Relaxed structures: I4mm Pb2ZrTiO6(110) [perovskite (100)] on Pm-3m PbTiO3(110)

2 cells of Pb2ZrTiO6(110) on 3 of PbTiO3(110), with [1-11] along [1-10]; the film is strained by +2.5% and −4.1% in the plane and +1.0% along its normal. The learned potential PET-MAD placed the film on the substrate, for up to three pairs of terminations. DFT then relaxed up to 6 Å on each side of the interface, with the rest of the substrate held and the rest of the film rigid, and the same atoms of each slab alone.

The interface (123 O, 41 Pb, 31 Ti and 10 Zr atoms), relaxed in r2SCAN+rVV10:
205
Lattice="0 5.5573 0 -11.7887 0 0 0 0 53.76" pbc="T T F"
O -9.811 3.833 7.091
O -5.882 3.833 7.091
O -1.952 3.833 7.091
Pb -11.771 4.952 7.55
Pb -7.841 4.952 7.55
Pb -3.912 4.952 7.55
O -11.78 2.857 8.546
O -7.85 2.857 8.546
O -3.92 2.857 8.546
Ti -9.809 2.837 8.725
Ti -5.879 2.837 8.725
Ti -1.95 2.837 8.725
O -9.815 1.226 9.701
O -5.886 1.226 9.701
O -1.956 1.226 9.701
O -9.826 4.083 9.998
O -5.897 4.083 9.998
O -1.967 4.083 9.998
Ti -9.736 0.149 11.201
Ti -5.807 0.149 11.201
Ti -1.877 0.149 11.201
O -7.867 5.512 11.34
O -3.937 5.512 11.34
O -0.008 5.512 11.34
Pb -11.744 3.034 11.417
Pb -7.815 3.034 11.417
Pb -3.885 3.034 11.417
O -9.824 1.389 12.66
O -5.894 1.389 12.66
O -1.965 1.389 12.66
O -9.824 4.168 12.66
O -5.894 4.168 12.66
O -1.965 4.168 12.66
Pb -7.859 0 14.049
Pb -3.93 0 14.049
Pb 0 0 14.049
Ti -9.824 2.779 14.049
O -7.859 2.779 14.049
Ti -5.894 2.779 14.049
O -3.93 2.779 14.049
Ti -1.965 2.779 14.049
O 0 2.779 14.049
O -9.824 1.389 15.438
O -5.894 1.389 15.438
O -1.965 1.389 15.438
O -9.824 4.168 15.438
O -5.894 4.168 15.438
O -1.965 4.168 15.438
Ti -9.824 0 16.828
O -7.859 0 16.828
Ti -5.894 0 16.828
O -3.93 0 16.828
Ti -1.965 0 16.828
O 0 0 16.828
Pb -7.859 2.779 16.828
Pb -3.93 2.779 16.828
Pb 0 2.779 16.828
O -9.824 1.389 18.217
O -5.894 1.389 18.217
O -1.965 1.389 18.217
O -9.824 4.168 18.217
O -5.894 4.168 18.217
O -1.965 4.168 18.217
Pb -7.859 0 19.606
Pb -3.93 0 19.606
Pb 0 0 19.606
Ti -9.824 2.779 19.606
O -7.859 2.779 19.606
Ti -5.894 2.779 19.606
O -3.93 2.779 19.606
Ti -1.965 2.779 19.606
O 0 2.779 19.606
O -5.862 1.254 20.913
O -9.81 1.372 21.009
O -2.012 1.379 21.048
O -9.839 4.114 20.965
O -2 4.145 20.972
O -5.871 4.052 21.1
O -0.01 5.498 22.244
Pb -3.844 2.936 22.284
Pb -11.726 2.974 22.252
O -7.871 5.484 22.331
Ti -5.964 0.024 22.37
Pb -7.945 2.934 22.355
Ti -1.891 0.109 22.454
Ti -9.854 0.154 22.491
O -3.918 5.437 22.549
O -5.932 1.507 23.586
O -9.913 4.075 23.64
O -1.819 4.016 23.655
O -9.922 1.298 23.868
O -1.947 1.186 23.989
O -5.969 4.391 24.029
Ti -5.801 2.733 24.906
O -3.934 2.716 24.909
O -7.961 2.635 25.049
Ti -9.809 2.979 25.049
Pb -3.901 0.103 25.059
Ti -1.85 2.905 25.052
O -0.011 2.683 25.473
Pb -7.694 0.321 25.734
Pb -0.038 5.354 26.318
O -5.891 1.709 26.437
O -2.321 4.082 26.379
O -9.615 4.183 26.417
O -1.59 0.567 28.013
O -7.671 0.35 28.09
O -10.749 0.236 28.318
O -4.641 0.229 28.385
Ti -5.794 1.776 28.38
Zr -8.938 4.356 28.421
Zr -2.88 4.578 28.394
O -4.498 3.026 28.53
O -7.394 3.046 28.55
Ti -0.135 1.769 28.757
O -10.483 2.917 28.772
O -1.436 3.161 28.808
Pb -5.674 4.563 30.223
O -6.12 1.481 30.337
Pb -8.573 1.638 30.275
O -0.304 1.404 30.501
Pb -11.557 4.481 30.53
O -9.051 4.64 30.48
O -3.118 4.573 30.476
Pb -2.913 1.943 30.602
O -4.45 3.036 32.34
O -10.388 3.107 32.37
O -1.688 3.095 32.429
O -4.609 0.152 32.524
O -7.631 0.328 32.524
Zr -11.775 1.718 32.541
Zr -5.93 1.712 32.45
O -7.568 3.098 32.472
Ti -8.829 4.5 32.467
Ti -2.986 4.562 32.471
O -10.492 0.17 32.581
O -1.759 0.341 32.575
O -9.096 4.402 34.445
O -3.202 4.402 34.445
Pb -8.591 1.799 34.485
Pb -2.697 1.799 34.485
Pb -11.537 4.572 34.508
Pb -5.643 4.572 34.508
O -6.148 1.623 34.559
O -0.254 1.623 34.559
O -10.583 0.242 36.53
O -4.689 0.242 36.53
O -7.482 0.327 36.534
O -1.587 0.327 36.534
Ti -5.909 1.722 36.529
Ti -0.015 1.722 36.529
O -7.543 2.943 36.535
O -1.649 2.943 36.535
O -10.559 3.041 36.529
O -4.665 3.041 36.529
Zr -8.848 4.501 36.53
Zr -2.954 4.501 36.53
O -6.149 1.624 38.502
O -0.255 1.624 38.502
Pb -11.539 4.577 38.542
Pb -5.644 4.577 38.542
Pb -8.59 1.793 38.565
Pb -2.696 1.793 38.565
O -9.095 4.402 38.616
O -3.201 4.402 38.616
O -10.49 0.165 40.592
O -4.596 0.165 40.592
O -7.612 0.263 40.587
O -1.718 0.263 40.587
Zr -5.901 1.722 40.587
Zr -0.007 1.722 40.587
O -7.636 3.021 40.588
O -1.742 3.021 40.588
O -10.429 3.106 40.591
O -4.535 3.106 40.591
Ti -8.856 4.501 40.587
Ti -2.962 4.501 40.587
Pb -8.628 1.79 42.551
Pb -2.733 1.79 42.551
Pb -11.563 4.447 42.574
O -9.09 4.407 42.564
Pb -5.669 4.447 42.574
O -3.195 4.407 42.564
O -6.164 1.718 42.678
O -0.269 1.718 42.678
O -7.814 2.752 44.592
O -1.92 2.752 44.592
O -10.822 3.37 44.568
O -4.928 3.37 44.568
Ti -11.777 1.681 44.693
Ti -5.882 1.681 44.693
Zr -8.835 4.524 44.666
Zr -2.94 4.524 44.666
O -7.218 0.144 44.793
O -1.324 0.144 44.793
O -10.297 0.561 44.755
O -4.402 0.561 44.755
O -6.134 2.03 46.535
O -0.239 2.03 46.535
Pb -8.45 1.845 46.616
Pb -2.556 1.845 46.616
O -9.155 4.08 46.647
O -3.261 4.08 46.647
Pb -11.454 4.305 46.612
Pb -5.56 4.305 46.612

The strained slab of I4mm Pb2ZrTiO6(110) [perovskite (100)] alone (60 O, 20 Pb, 10 Ti and 10 Zr atoms), relaxed in r2SCAN+rVV10:
100
Lattice="0 5.5573 0 -11.7887 0 0 0 0 32" pbc="T T F"
O -1.489 0.316 6.823
O -4.648 0.275 6.917
O -1.525 3.029 6.886
O -4.632 3.062 6.943
O -7.455 0.303 7.006
O -7.448 2.995 6.992
Zr -8.959 4.436 7.026
O -10.476 0.316 7.12
Ti -5.872 1.692 7.113
O -10.487 2.991 7.054
Zr -2.952 4.495 7.06
Ti -0.235 1.699 7.151
Pb -5.961 4.483 8.536
Pb -8.855 1.656 8.609
O -5.998 1.65 8.916
Pb -11.628 4.502 8.868
O -0.323 1.657 8.957
O -8.985 4.427 9.004
O -3.042 4.453 8.999
Pb -2.965 1.791 9.296
O -4.441 3.012 10.944
O -10.509 0.159 10.994
O -4.584 0.164 11.042
O -7.635 0.304 11.032
O -1.785 0.333 11.027
Zr -11.778 1.716 11.043
Zr -5.971 1.7 11.014
O -10.403 3.103 10.962
O -1.723 3.067 11.039
Ti -8.841 4.474 11.016
Ti -3.027 4.512 11.046
O -7.56 3.1 11.106
Pb -8.601 1.796 13.018
Pb -2.707 1.796 13.018
O -9.106 4.4 12.978
O -3.211 4.4 12.978
Pb -11.547 4.569 13.041
Pb -5.653 4.569 13.041
O -6.158 1.62 13.092
O -0.264 1.62 13.092
O -10.593 0.239 15.064
O -4.699 0.239 15.064
O -7.491 0.324 15.067
O -1.597 0.324 15.067
Ti -5.919 1.719 15.063
Ti -0.024 1.719 15.063
O -7.553 2.941 15.068
O -1.658 2.941 15.068
O -10.569 3.038 15.063
O -4.674 3.038 15.063
Zr -8.858 4.498 15.063
Zr -2.964 4.498 15.063
O -6.159 1.621 17.035
O -0.264 1.621 17.035
Pb -8.6 1.79 17.098
Pb -2.705 1.79 17.098
O -9.105 4.399 17.149
O -3.211 4.399 17.149
Pb -11.548 4.575 17.075
Pb -5.654 4.575 17.075
O -10.5 0.162 19.125
O -4.606 0.162 19.125
O -7.621 0.26 19.12
O -1.727 0.26 19.12
Zr -5.911 1.719 19.121
Zr -0.017 1.719 19.121
O -7.646 3.018 19.121
O -1.751 3.018 19.121
O -10.438 3.103 19.124
O -4.544 3.103 19.124
Ti -8.866 4.498 19.12
Ti -2.971 4.498 19.12
Pb -8.637 1.788 21.084
Pb -2.743 1.788 21.084
Pb -11.573 4.445 21.107
O -9.099 4.404 21.097
Pb -5.678 4.445 21.107
O -3.205 4.404 21.097
O -6.173 1.715 21.212
O -0.279 1.715 21.212
O -7.824 2.749 23.125
O -1.929 2.749 23.125
O -10.832 3.367 23.101
O -4.938 3.367 23.101
Ti -11.786 1.678 23.227
Ti -5.892 1.678 23.227
Zr -8.844 4.521 23.199
Zr -2.95 4.521 23.199
O -7.228 0.141 23.326
O -1.334 0.141 23.326
O -10.306 0.558 23.288
O -4.412 0.558 23.288
Pb -8.46 1.843 25.149
Pb -2.565 1.843 25.149
O -6.143 2.028 25.068
O -0.249 2.028 25.068
Pb -11.464 4.302 25.145
Pb -5.569 4.302 25.145
O -9.165 4.077 25.18
O -3.27 4.077 25.18

The interface (123 O, 41 Pb, 31 Ti and 10 Zr atoms), relaxed in r2SCAN+rVV10:
205
Lattice="0 5.5573 0 -11.7887 0 0 0 0 53.76" pbc="T T F"
O -9.811 3.833 6.913
O -5.882 3.833 6.913
O -1.952 3.833 6.913
Pb -11.771 4.952 7.372
Pb -7.841 4.952 7.372
Pb -3.912 4.952 7.372
O -11.78 2.857 8.368
O -7.85 2.857 8.368
O -3.92 2.857 8.368
Ti -9.809 2.837 8.547
Ti -5.879 2.837 8.547
Ti -1.95 2.837 8.547
O -9.815 1.226 9.524
O -5.886 1.226 9.524
O -1.956 1.226 9.524
O -9.826 4.083 9.82
O -5.897 4.083 9.82
O -1.967 4.083 9.82
Ti -9.736 0.149 11.023
Ti -5.807 0.149 11.023
Ti -1.877 0.149 11.023
Pb -11.744 3.034 11.24
Pb -7.815 3.034 11.24
Pb -3.885 3.034 11.24
O -7.867 5.512 11.162
O -3.937 5.512 11.162
O -0.008 5.512 11.162
O -9.824 1.389 12.482
O -5.894 1.389 12.482
O -1.965 1.389 12.482
O -9.824 4.168 12.482
O -5.894 4.168 12.482
O -1.965 4.168 12.482
Pb -7.859 0 13.871
Pb -3.93 0 13.871
Pb 0 0 13.871
Ti -9.824 2.779 13.871
O -7.859 2.779 13.871
Ti -5.894 2.779 13.871
O -3.93 2.779 13.871
Ti -1.965 2.779 13.871
O 0 2.779 13.871
O -9.824 1.389 15.261
O -5.894 1.389 15.261
O -1.965 1.389 15.261
O -9.824 4.168 15.261
O -5.894 4.168 15.261
O -1.965 4.168 15.261
Ti -9.824 0 16.65
O -7.859 0 16.65
Ti -5.894 0 16.65
O -3.93 0 16.65
Ti -1.965 0 16.65
O 0 0 16.65
Pb -7.859 2.779 16.65
Pb -3.93 2.779 16.65
Pb 0 2.779 16.65
O -9.824 1.389 18.039
O -5.894 1.389 18.039
O -1.965 1.389 18.039
O -9.824 4.168 18.039
O -5.894 4.168 18.039
O -1.965 4.168 18.039
Pb -7.859 0 19.429
Pb -3.93 0 19.429
Pb 0 0 19.429
Ti -9.824 2.779 19.429
O -7.859 2.779 19.429
Ti -5.894 2.779 19.429
O -3.93 2.779 19.429
Ti -1.965 2.779 19.429
O 0 2.779 19.429
O -9.823 1.345 20.823
O -9.827 4.08 20.807
O -5.852 4.162 20.792
O -2.012 4.178 20.772
O -5.883 1.379 20.87
O -1.978 1.397 20.888
Pb -3.927 2.933 22.073
Pb -11.688 2.962 22.12
O -11.779 5.446 22.09
O -7.876 5.443 22.111
Ti -5.993 0.069 22.227
Ti -1.867 0.068 22.231
Pb -7.942 2.966 22.151
Ti -9.829 0.157 22.334
O -3.922 5.529 22.357
O -1.979 3.941 23.428
O -5.852 3.997 23.488
O -9.847 4.1 23.488
O -9.856 1.352 23.663
O -6.025 1.071 23.805
O -1.827 1.022 23.857
Pb -3.922 0.038 24.716
O -3.925 2.371 24.695
Ti -5.883 2.74 24.769
Ti -1.944 2.756 24.768
Ti -9.796 2.962 24.876
O -7.875 2.811 24.968
O -11.782 2.838 25.117
O -2.247 3.723 26.27
Pb -7.543 4.958 26.272
Pb -0.259 4.952 26.288
O -5.729 3.482 26.427
O -9.752 4.075 26.361
Pb -3.466 4.316 28.242
Pb -6.383 2.194 28.482
O -7.315 4.465 28.525
O -0.923 4.45 28.505
O -4.078 2.172 28.628
Pb -0.502 2.038 28.763
O -10.019 2.168 28.789
Pb -9.705 4.52 28.891
O -5.271 0.496 30.512
Ti -3.865 1.926 30.513
O -5.724 3.111 30.518
O -2.816 3.57 30.546
O -11.238 0.495 30.607
O -2.413 0.802 30.553
Zr -6.816 4.809 30.57
Zr -1.002 4.777 30.611
O -8.386 0.681 30.676
Ti -9.747 1.906 30.655
O -11.612 3.105 30.684
O -8.692 3.487 30.763
O -4.14 2.079 32.537
O -10.069 1.968 32.61
Pb -6.568 2.075 32.626
Pb -3.66 4.667 32.62
Pb -0.714 2.021 32.694
Pb -9.511 4.714 32.693
O -7.011 4.657 32.669
O -1.202 4.662 32.689
O -8.466 0.425 34.662
O -2.571 0.425 34.662
O -11.482 0.523 34.657
O -5.587 0.523 34.657
Zr -9.771 1.983 34.657
Zr -3.877 1.983 34.657
O -11.506 3.282 34.658
O -5.612 3.282 34.658
O -8.404 3.366 34.661
O -2.51 3.366 34.661
Ti -6.832 4.762 34.656
Ti -0.937 4.762 34.656
O -7.072 4.663 36.629
O -1.177 4.663 36.629
O -10.018 1.884 36.743
O -4.124 1.884 36.743
Pb -6.567 2.06 36.669
Pb -0.672 2.06 36.669
Pb -9.513 4.832 36.692
Pb -3.618 4.832 36.692
O -8.559 0.503 38.715
O -2.664 0.503 38.715
O -11.351 0.588 38.718
O -5.457 0.588 38.718
Ti -9.779 1.983 38.714
Ti -3.884 1.983 38.714
O -11.413 3.204 38.719
O -5.519 3.204 38.719
O -8.534 3.302 38.714
O -2.64 3.302 38.714
Zr -6.824 4.761 38.715
Zr -0.929 4.761 38.715
O -10.019 1.885 40.687
O -4.125 1.885 40.687
Pb -6.566 2.054 40.749
Pb -0.671 2.054 40.749
Pb -9.514 4.838 40.726
Pb -3.62 4.838 40.726
O -7.071 4.663 40.8
O -1.176 4.663 40.8
O -8.48 0.417 42.705
O -2.585 0.417 42.705
Zr -9.761 1.97 42.744
Zr -3.867 1.97 42.744
Ti -6.867 4.753 42.747
Ti -0.972 4.753 42.747
O -11.56 0.623 42.774
O -5.666 0.623 42.774
O -8.31 3.303 42.812
O -2.415 3.303 42.812
O -11.456 3.358 42.754
O -5.561 3.358 42.754
Pb -6.712 1.99 44.678
Pb -0.818 1.99 44.678
O -10.007 1.934 44.828
O -4.113 1.934 44.828
O -6.978 4.76 44.766
O -1.083 4.76 44.766
Pb -9.796 4.728 45.195
Pb -3.901 4.728 45.195
Ti -9.86 1.948 46.64
Ti -3.966 1.948 46.64
Zr -6.898 4.747 46.717
Zr -1.004 4.747 46.717
O -11.327 0.61 46.827
O -8.546 0.589 46.804
O -5.433 0.61 46.827
O -2.652 0.589 46.804
O -11.338 3.315 46.776
O -8.55 3.338 46.782
O -5.443 3.315 46.776
O -2.655 3.338 46.782

The strained slab of I4mm Pb2ZrTiO6(110) [perovskite (100)] alone (60 O, 20 Pb, 10 Ti and 10 Zr atoms), relaxed in r2SCAN+rVV10:
100
Lattice="0 5.5573 0 -11.7887 0 0 0 0 32" pbc="T T F"
Pb -6.441 2.107 6.926
Pb -0.547 2.107 6.926
O -7.141 4.34 6.893
O -1.246 4.34 6.893
Pb -9.44 4.575 6.929
Pb -3.545 4.574 6.928
O -10.021 2.305 7.003
O -4.127 2.305 7.003
O -11.08 0.401 8.742
O -5.185 0.401 8.743
O -8.271 0.831 8.782
O -2.376 0.831 8.781
Ti -9.758 1.953 8.843
Ti -3.863 1.953 8.844
O -11.678 3.022 8.949
O -5.784 3.022 8.949
Zr -6.811 4.789 8.866
Zr -0.917 4.788 8.867
O -8.796 3.631 8.971
O -2.902 3.632 8.971
O -10.035 1.977 10.851
O -4.141 1.978 10.851
Pb -6.618 2.058 10.983
Pb -0.724 2.057 10.983
Pb -9.553 4.721 10.957
O -7.073 4.676 10.969
Pb -3.659 4.721 10.958
O -1.178 4.676 10.969
O -8.471 0.432 12.95
O -2.577 0.432 12.95
O -11.487 0.53 12.944
O -5.593 0.53 12.944
Zr -9.777 1.989 12.945
Zr -3.882 1.989 12.945
O -11.512 3.288 12.945
O -5.617 3.288 12.945
O -8.41 3.373 12.948
O -2.516 3.373 12.948
Ti -6.837 4.768 12.944
Ti -0.943 4.768 12.944
O -7.077 4.67 14.917
O -1.183 4.67 14.917
O -10.024 1.891 15.031
O -4.129 1.891 15.031
Pb -6.572 2.066 14.957
Pb -0.678 2.066 14.957
Pb -9.518 4.839 14.98
Pb -3.624 4.839 14.98
O -8.564 0.509 17.002
O -2.67 0.509 17.002
O -11.357 0.594 17.006
O -5.463 0.594 17.006
Ti -9.784 1.99 17.001
Ti -3.89 1.99 17.001
O -11.419 3.21 17.007
O -5.524 3.21 17.007
O -8.54 3.308 17.001
O -2.646 3.308 17.001
Zr -6.83 4.768 17.002
Zr -0.935 4.768 17.002
O -10.024 1.891 18.974
O -4.13 1.891 18.974
Pb -6.571 2.06 19.037
Pb -0.677 2.06 19.037
Pb -9.52 4.845 19.014
Pb -3.625 4.845 19.014
O -7.077 4.669 19.088
O -1.182 4.669 19.088
O -8.485 0.423 20.992
O -2.591 0.423 20.992
Zr -9.767 1.977 21.032
Zr -3.873 1.977 21.032
O -11.461 3.364 21.041
O -5.567 3.364 21.041
Ti -6.872 4.76 21.035
Ti -0.978 4.76 21.035
O -11.566 0.629 21.061
O -5.671 0.629 21.061
O -8.315 3.31 21.1
O -2.421 3.31 21.1
Pb -6.718 1.997 22.966
Pb -0.823 1.997 22.966
O -10.013 1.941 23.115
O -4.118 1.941 23.115
O -6.983 4.766 23.054
O -1.089 4.766 23.054
Pb -9.801 4.734 23.482
Pb -3.907 4.734 23.482
Ti -9.866 1.955 24.928
Ti -3.972 1.955 24.928
Zr -6.904 4.754 25.004
Zr -1.009 4.754 25.004
O -11.333 0.616 25.114
O -8.552 0.596 25.092
O -5.439 0.616 25.114
O -2.658 0.596 25.092
O -11.343 3.322 25.064
O -8.556 3.344 25.07
O -5.449 3.322 25.064
O -2.661 3.344 25.07
